Relaxed crystal structures

CdFe2S4 (I-42m), relaxed in r2SCAN:
{"group": "I-42m", "cell": {"a": 5.248, "c": 11.221}, "sites": [["Cd", "2a", 0, 0, 0], ["Fe", "4d", 0, 0.5, 0.25], ["S", "8i", 0.2707, 0.2707, 0.1368]]}

CdFe2S4 (Pban), relaxed in r2SCAN:
{"group": "Pban", "origin": 1, "cell": {"a": 5.432, "b": 11.925, "c": 5.354}, "sites": [["Cd", "2b", 0.5, 0, 0], ["Fe", "4i", 0, 0.243, 0], ["S", "8m", 0.2583, 0.1476, 0.244]]}

CdFe2S4 (Pc), relaxed in r2SCAN:
{"group": "Pn", "cell": {"a": 6.27, "b": 6.488, "c": 7.772, "beta": 89.92}, "sites": [["Cd", "2a", 0, 0.8322, 0.625], ["Fe", "2a", 0.0006, 0.8199, 0.128], ["Fe", "2a", -0.0018, 0.3272, 0.3777], ["S", "2a", 0.3567, 0.7993, 0.1202], ["S", "2a", 0.3543, 0.332, 0.3983], ["S", "2a", 0.4059, 0.8474, 0.6397], ["S", "2a", 0.37, 0.3516, 0.8565]]}
